Relaxed point defects in HfSe4Ga2 (R3m)

Each is one defect in a periodic cell, named by the atoms that it adds and removes. Nearby atoms may have rearranged, and its site needn't be the most stable one. Unless it was free, the lattice is the bulk crystal's, which may come from another functional.

Hf in place of one Se atom (Ga14Hf8Se27, charge +4), relaxed in r2SCAN+rVV10:
49
Lattice="-9.3833 3.2505 0 -1.8767 9.7515 0 -1.8767 -1.0835 -14.2186" pbc="T T T"
Hf -7.551 2.19 -14.191
Hf -3.798 8.633 -14.173
Hf -11.249 8.69 -14.201
Hf -3.763 2.168 -14.122
Se -3.849 -0.058 -12.61
Se -9.37 3.305 -12.633
Se -5.684 3.333 -12.628
Se -11.189 6.496 -12.642
Se -3.843 6.484 -12.624
Se -9.368 9.677 -12.641
Hf -7.455 6.497 -11.218
Se -1.917 1.034 -9.633
Se -5.634 1.158 -9.638
Se -3.688 4.319 -9.641
Se -7.51 4.431 -9.584
Se -5.691 7.531 -9.561
Se -9.285 7.554 -9.629
Se -11.233 10.824 -9.641
Ga -1.902 3.148 -8.418
Ga -9.507 3.186 -8.402
Ga -5.505 3.26 -8.391
Ga -3.624 6.407 -8.396
Ga -5.7 9.838 -8.396
Ga -9.344 9.873 -8.402
Ga -7.52 6.502 -8.139
Ga -9.35 3.259 -5.957
Ga -1.832 3.254 -5.965
Ga -3.75 6.509 -5.952
Ga -9.366 9.73 -5.953
Ga -5.637 9.723 -5.951
Ga -5.633 3.276 -5.944
Ga -7.494 6.5 -5.709
Se -1.865 1.082 -4.858
Se -3.72 4.338 -4.846
Se -11.24 10.843 -4.841
Se -7.496 10.848 -4.839
Se -7.492 4.296 -4.738
Se -9.405 7.613 -4.744
Se -5.568 7.608 -4.747
Se -3.772 8.667 -1.567
Se -3.744 2.231 -1.542
Se -9.444 5.418 -1.531
Se -5.636 5.425 -1.55
Se -1.878 5.387 -1.529
Se -7.511 8.661 -1.538
Se -9.417 11.93 -1.519
Hf -7.58 6.459 -0.091
Hf -3.712 6.476 -0.098
Hf -5.637 9.845 -0.111

Hf in place of one Se atom (Ga14Hf8Se27, charge -2), relaxed in r2SCAN+rVV10:
49
Lattice="-9.3833 3.2505 0 -1.8767 9.7515 0 -1.8767 -1.0835 -14.2186" pbc="T T T"
Hf -11.196 2.182 -14.125
Hf -7.497 2.165 -14.103
Hf -3.763 2.199 -14.07
Hf -9.408 5.383 -14.064
Hf -5.631 5.409 -14.095
Hf -11.19 8.625 -14.088
Hf -7.501 8.689 -14.061
Se -9.367 3.222 -12.522
Se -5.631 3.228 -12.527
Se -11.234 6.498 -12.51
Se -9.369 9.747 -12.522
Se -3.72 -0.014 -12.433
Se -7.508 6.479 -12.428
Se -3.758 6.511 -12.429
Hf -5.656 7.585 -10.777
Se -5.653 1.087 -9.504
Se -1.853 1.109 -9.495
Se -7.508 4.333 -9.493
Se -3.752 4.296 -9.491
Se -9.439 7.62 -9.492
Se -11.226 10.86 -9.489
Ga -7.213 6.705 -8.656
Ga -4.064 6.695 -8.689
Ga -5.618 9.356 -8.661
Ga -5.64 3.234 -8.374
Ga -9.38 3.27 -8.371
Ga -9.391 9.764 -8.361
Ga -1.885 3.248 -8.342
Ga -7.45 6.531 -6.158
Ga -3.832 6.534 -6.184
Ga -5.628 9.654 -6.167
Ga -5.639 3.233 -5.958
Ga -9.378 3.257 -5.955
Ga -1.884 3.241 -5.938
Ga -9.397 9.748 -5.95
Se -3.764 4.399 -4.86
Se -11.318 10.813 -4.858
Se -7.452 10.798 -4.853
Se -1.923 1.049 -4.846
Se -7.502 4.394 -4.839
Se -9.336 7.558 -4.84
Se -5.63 7.578 -4.82
Se -3.757 2.172 -1.439
Se -9.424 5.427 -1.413
Se -1.894 5.446 -1.399
Se -5.635 5.471 -1.418
Se -7.509 8.679 -1.421
Se -3.767 8.688 -1.393
Se -9.405 11.896 -1.444

Hf in place of one Se atom (Ga14Hf8Se27, charge -1, atomic moments summing to 0.7 μB), loosely relaxed in r2SCAN+rVV10:
49
Lattice="-9.3833 3.2505 0 -1.8767 9.7515 0 -1.8767 -1.0835 -14.2186" pbc="T T T"
Hf -11.187 2.189 -14.155
Hf -7.486 2.149 -14.105
Hf -3.76 2.18 -14.081
Hf -9.408 5.379 -14.07
Hf -5.626 5.391 -14.111
Hf -11.16 8.606 -14.105
Hf -7.495 8.685 -14.051
Se -9.365 3.212 -12.538
Se -5.624 3.217 -12.538
Se -11.239 6.5 -12.518
Se -9.373 9.739 -12.516
Se -3.707 -0.013 -12.434
Se -7.508 6.465 -12.435
Se -3.764 6.524 -12.441
Hf -5.659 7.588 -10.854
Se -5.597 0.979 -9.498
Se -1.873 1.159 -9.51
Se -7.497 4.269 -9.524
Se -3.825 4.414 -9.496
Se -9.45 7.6 -9.506
Se -11.256 10.874 -9.495
Ga -7.223 6.648 -8.704
Ga -4.046 6.795 -8.561
Ga -5.493 9.369 -8.575
Ga -5.627 3.194 -8.384
Ga -9.389 3.294 -8.373
Ga -9.397 9.738 -8.364
Ga -1.935 3.31 -8.346
Ga -7.449 6.523 -6.185
Ga -3.85 6.569 -6.084
Ga -5.619 9.648 -6.095
Ga -5.643 3.222 -5.964
Ga -9.392 3.278 -5.956
Ga -9.405 9.746 -5.951
Ga -1.91 3.262 -5.94
Se -7.501 4.392 -4.86
Se -3.782 4.408 -4.851
Se -9.34 7.55 -4.867
Se -7.462 10.796 -4.851
Se -1.926 1.074 -4.833
Se -5.671 7.578 -4.774
Se -11.309 10.835 -4.846
Se -3.749 2.164 -1.447
Se -9.417 5.432 -1.435
Se -1.878 5.429 -1.4
Se -5.641 5.458 -1.421
Se -7.495 8.663 -1.438
Se -3.773 8.681 -1.39
Se -9.396 11.888 -1.446

Se in place of one Ga atom (Ga13Hf7Se29, charge -1), loosely relaxed in r2SCAN+rVV10:
49
Lattice="-9.3833 3.2505 0 -1.8767 9.7515 0 -1.8767 -1.0835 -14.2186" pbc="T T T"
Se -3.733 -0.024 -12.68
Se -9.372 3.231 -12.66
Se -5.605 3.225 -12.683
Se -11.241 6.471 -12.681
Se -7.49 6.476 -12.687
Se -3.736 6.472 -12.689
Se -9.351 9.722 -12.685
Se -9.631 7.762 -9.749
Se -5.639 7.707 -9.552
Se -7.566 4.352 -9.496
Se -1.885 1.137 -9.371
Se -5.665 1.198 -9.428
Se -3.882 4.395 -9.433
Se -11.377 10.92 -9.433
Ga -7.706 6.711 -8.814
Ga -9.457 9.819 -8.395
Ga -1.944 3.349 -8.329
Ga -9.396 3.301 -8.16
Ga -5.724 3.338 -8.169
Ga -3.861 6.541 -8.238
Ga -5.681 9.807 -8.241
Se -8.1 6.079 -6.582
Ga -9.353 9.743 -5.978
Ga -1.913 3.276 -5.908
Ga -3.898 6.501 -5.802
Ga -5.6 9.63 -5.82
Ga -9.269 3.175 -5.713
Ga -5.755 3.241 -5.71
Se -9.191 7.479 -4.984
Se -1.847 1.112 -4.779
Se -7.486 10.749 -4.753
Se -3.774 4.309 -4.695
Se -11.255 10.638 -4.731
Se -5.606 7.612 -4.607
Se -7.522 3.996 -4.306
Se -3.737 2.153 -1.56
Se -9.361 5.404 -1.573
Se -5.603 5.401 -1.56
Se -1.843 5.387 -1.57
Se -7.481 8.641 -1.569
Se -3.715 8.648 -1.569
Se -9.35 11.894 -1.541
Hf -5.629 3.229 0
Hf -1.859 3.219 -0.012
Hf -7.495 6.463 -0.017
Hf -3.736 6.48 -0.022
Hf -9.358 9.724 -0.027
Hf -5.606 9.73 -0.027
Hf -11.235 12.976 -0.017

Se in place of one Ga atom (Ga13Hf7Se29, charge -3), loosely relaxed in r2SCAN+rVV10:
49
Lattice="-9.3833 3.2505 0 -1.8767 9.7515 0 -1.8767 -1.0835 -14.2186" pbc="T T T"
Hf -7.501 2.151 -14.216
Se -3.733 -0.006 -12.68
Se -9.38 3.238 -12.677
Se -5.616 3.238 -12.666
Se -11.242 6.497 -12.687
Se -7.487 6.483 -12.682
Se -9.369 9.725 -12.676
Se -3.746 6.483 -12.65
Se -7.537 4.145 -9.757
Se -5.594 7.637 -9.661
Se -9.545 7.661 -9.727
Se -5.661 1.071 -9.375
Se -3.83 4.343 -9.392
Se -11.322 10.819 -9.376
Se -1.898 1.109 -9.342
Ga -7.592 6.443 -8.882
Ga -9.326 3.281 -8.255
Ga -5.76 3.286 -8.255
Ga -1.854 3.325 -8.259
Ga -9.425 9.661 -8.265
Ga -3.888 6.523 -8.242
Ga -5.67 9.668 -8.246
Se -7.881 6.243 -6.662
Ga -9.276 3.318 -5.823
Ga -5.801 3.277 -5.812
Ga -1.789 3.383 -5.836
Ga -3.943 6.56 -5.806
Ga -9.421 9.636 -5.819
Ga -5.624 9.603 -5.818
Se -1.871 1.159 -4.842
Se -3.836 4.331 -4.798
Se -11.31 10.809 -4.816
Se -7.496 10.795 -4.808
Se -9.51 7.683 -4.469
Se -5.553 7.67 -4.489
Se -7.529 4.079 -4.394
Se -3.752 2.166 -1.577
Se -9.389 5.408 -1.558
Se -5.614 5.412 -1.564
Se -1.875 5.416 -1.572
Se -7.509 8.68 -1.557
Se -3.741 8.665 -1.561
Se -9.353 11.931 -1.564
Hf -1.877 3.255 -0.011
Hf -7.497 6.486 -0.028
Hf -3.726 6.492 -0.019
Hf -5.613 9.747 -0.019
Hf -9.392 9.759 -0.023
Hf -11.241 12.974 -0.01
